Relaxed surfaces of Ti3BiTe (P21/m)

Miller indices refer to the conventional cell with roughly a = 7.2 Å, b = 3.7 Å, c = 8.1 Å, beta = 94.3°. A slab's termination, or an adsorbate's site, needn't be the most stable one. Unless it was free, the lattice is the bulk crystal's, which may come from another functional.

A (001) slab (8 Bi, 8 Te and 24 Ti atoms), relaxed in r2SCAN:
40
Lattice="3.7461 0 0 0 14.3765 0 0 0 28.9873" pbc="T T F"
Te 0.937 2.161 7.3
Te 0.937 9.35 7.3
Ti 2.81 0.234 8.114
Ti 2.81 7.423 8.114
Bi 0.937 5.379 8.898
Bi 0.937 12.567 8.898
Ti 2.81 3.181 9.292
Ti 2.81 10.37 9.292
Ti 0.937 1.027 9.934
Ti 0.937 8.215 9.934
Ti 2.81 6.177 10.966
Ti 2.81 13.365 10.966
Ti 0.937 4.029 11.569
Ti 0.937 11.217 11.569
Bi 2.81 1.821 11.96
Bi 2.81 9.009 11.96
Ti 0.937 7.044 12.967
Ti 0.937 14.232 12.967
Te 2.81 4.999 13.545
Te 2.81 12.188 13.545
Te 0.937 1.262 15.442
Te 0.937 8.45 15.442
Ti 2.81 6.405 16.02
Ti 2.81 13.594 16.02
Bi 0.937 4.441 17.027
Bi 0.937 11.629 17.027
Ti 2.81 2.232 17.418
Ti 2.81 9.421 17.418
Ti 0.937 0.085 18.021
Ti 0.937 7.273 18.021
Ti 2.81 5.234 19.053
Ti 2.81 12.422 19.053
Ti 0.937 3.08 19.695
Ti 0.937 10.268 19.695
Bi 2.81 0.882 20.089
Bi 2.81 8.07 20.089
Ti 0.937 6.027 20.874
Ti 0.937 13.215 20.874
Te 2.81 4.1 21.688
Te 2.81 11.288 21.688
